Relaxed structures from a DFT study of a free-standing (110) film of 7 cation layers cut from tetragonal (P42/nmc) Hf0.5Zr0.5O2; indexed on a 3.6 × 3.6 × 5.2 Å cell, Hf and Zr in alternate planes, bare

They can include metastable forms, forms that only their symmetry keeps from distorting, and reference structures, such as a clean host or a free molecule. Many lattices were held, and may come from another functional. Learned potentials proposed many of the starting structures, and made any amorphous part.

A film (7 Hf, 28 O and 7 Zr atoms), relaxed in r2SCAN+rVV10:
42
Lattice="5.0625 0 0 0 5.1806 0 0 0 31.8" pbc="T T F"
O 3.973 2.935 7.004
O 1.442 0.536 7.206
Zr 2.705 4.209 7.865
Hf 0.144 1.747 8.124
O 3.948 0.292 8.706
O 1.262 3.299 9.023
O 3.769 3.01 9.61
O 1.055 0.899 9.921
Zr 4.864 4.522 10.493
Hf 2.321 2.177 10.83
O 3.578 0.633 11.369
O 1.256 3.727 11.779
O 3.795 3.374 12.211
O 1.426 1.299 12.57
Zr 2.715 4.939 13.143
Hf 0.195 2.609 13.497
O 3.964 1.091 14.067
O 1.272 4.113 14.446
O 3.793 3.82 14.831
O 1.169 1.634 15.176
Zr 4.855 0.213 15.812
Hf 2.347 2.976 16.116
O 3.889 1.738 16.792
O 1.1 4.342 17.061
O 3.619 4.251 17.46
O 1.442 1.872 17.789
Hf 4.877 2.936 18.465
Zr 2.354 0.275 18.669
O 4.005 1.344 19.396
O 1.129 4.052 19.63
O 3.675 4.017 20.119
O 1.448 1.367 20.391
Zr 4.913 0.217 21.097
Hf 2.387 2.9 21.285
O 3.842 1.669 22.057
O 1.229 4.303 22.183
O 3.844 4.354 22.889
O 1.462 1.936 23.059
Zr 2.779 0.653 23.859
Hf 0.234 3.294 23.862
O 4.036 1.92 24.737
O 1.437 4.565 24.796

A film (7 Hf, 28 O and 7 Zr atoms), relaxed in r2SCAN+rVV10:
42
Lattice="5.0625 0 0 0 5.1806 0 0 0 31.9" pbc="T T F"
O 4.887 1.571 6.978
O 2.104 4.196 7.282
Zr 3.659 0.274 7.866
Hf 0.956 2.807 8.143
O 2.441 1.57 8.676
O 4.463 3.924 9.039
O 4.833 1.301 9.565
O 1.749 3.617 10.023
Hf 3.373 2.439 10.479
Zr 0.553 5.021 10.836
O 2.146 1.062 11.287
O 4.05 3.927 11.796
O 4.493 1.414 12.165
O 1.333 4.269 12.7
Zr 2.956 0.299 13.123
Hf 0.114 2.88 13.513
O 1.731 1.687 13.939
O 3.645 3.978 14.477
O 4.09 1.366 14.806
O 0.952 3.659 15.325
Hf 2.555 2.459 15.77
Zr 4.781 5.033 16.152
O 1.317 1.099 16.608
O 3.255 3.915 17.122
O 3.677 1.392 17.485
O 0.573 4.217 17.928
Zr 2.11 0.31 18.453
Hf 4.383 2.889 18.792
O 0.87 1.635 19.341
O 2.936 4.036 19.742
O 3.256 1.428 20.203
O 0.348 3.843 20.462
Hf 1.724 2.582 21.169
Zr 4.139 5.103 21.351
O 0.536 1.198 22.038
O 3.148 3.569 22.295
O 3.228 0.861 23.079
O 0.736 3.563 23.082
Hf 4.625 2.122 23.861
Zr 2.13 4.625 24.046
O 0.785 0.857 24.77
O 3.385 3.351 24.922

A film (7 Hf, 28 O and 7 Zr atoms), relaxed in r2SCAN+rVV10:
42
Lattice="5.0625 0 0 0 5.1806 0 0 0 31.7" pbc="T T F"
O 0.535 1.584 7
O 3.265 4.185 7.233
Zr 1.766 0.293 7.887
Hf 4.435 2.838 8.131
O 3.016 1.548 8.749
O 0.901 3.964 9.031
O 0.6 1.349 9.579
O 3.572 3.745 9.935
Hf 2.045 2.478 10.505
Zr 4.825 5.066 10.821
O 3.357 1.239 11.437
O 1.287 3.958 11.791
O 0.931 1.408 12.143
O 3.915 4.146 12.552
Zr 2.469 0.319 13.152
Hf 0.18 2.906 13.481
O 3.954 1.321 14.293
O 1.564 4.133 14.471
O 1.412 1.605 14.61
O 4.219 3.798 15.114
Hf 2.823 2.483 15.825
Zr 0.283 0.175 15.865
O 2.151 0.677 16.75
O 4.499 1.845 16.927
O 1.964 3.388 17.413
O 4.69 4.586 17.652
Hf 0.303 2.74 18.496
Zr 2.792 5.02 18.538
O 1.604 1.387 19.291
O 3.913 3.503 19.697
O 3.95 0.954 20.012
O 1.443 3.916 20.065
Hf 2.644 2.28 20.938
Zr 5.039 4.873 21.211
O 1.052 1.369 21.86
O 3.678 3.637 22.152
O 3.702 1.029 22.724
O 1.111 3.867 22.876
Hf 0.001 2.322 23.605
Zr 2.603 4.846 23.794
O 1.264 1.091 24.53
O 3.813 3.551 24.7

A film (7 Hf, 28 O and 7 Zr atoms), relaxed in r2SCAN+rVV10:
42
Lattice="5.0625 0 0 0 5.1806 0 0 0 31.9" pbc="T T F"
O 4.685 3.831 6.992
O 1.914 1.21 7.279
Zr 3.455 5.125 7.879
Hf 0.761 2.59 8.147
O 2.231 3.838 8.698
O 4.274 1.47 9.044
O 4.628 4.091 9.58
O 1.569 1.759 10.01
Hf 3.17 2.956 10.494
Zr 0.361 0.377 10.838
O 1.928 4.307 11.322
O 3.865 1.467 11.796
O 4.286 3.988 12.186
O 1.167 1.166 12.673
Zr 2.754 5.103 13.14
Hf 4.986 2.513 13.515
O 1.498 3.761 14.002
O 3.474 1.412 14.468
O 3.886 4.014 14.826
O 0.803 1.681 15.284
Hf 2.344 2.942 15.792
Zr 4.635 0.325 16.147
O 1.076 4.211 16.718
O 3.144 1.486 17.098
O 3.453 4.031 17.482
O 0.558 1.253 17.862
Hf 4.285 2.535 18.626
Zr 1.934 5.14 18.592
O 0.609 3.798 19.359
O 3.422 1.033 19.719
O 3.206 3.579 20.194
O 1.037 0.9 20.449
Zr 4.691 4.746 21.116
Hf 2.332 2.111 21.399
O 0.849 3.405 22.002
O 3.795 1.009 22.31
O 3.523 3.621 22.933
O 1.363 1.169 23.145
Hf 5.025 2.474 23.799
Zr 2.617 5.1 24.032
O 1.143 3.806 24.708
O 3.863 1.207 24.908
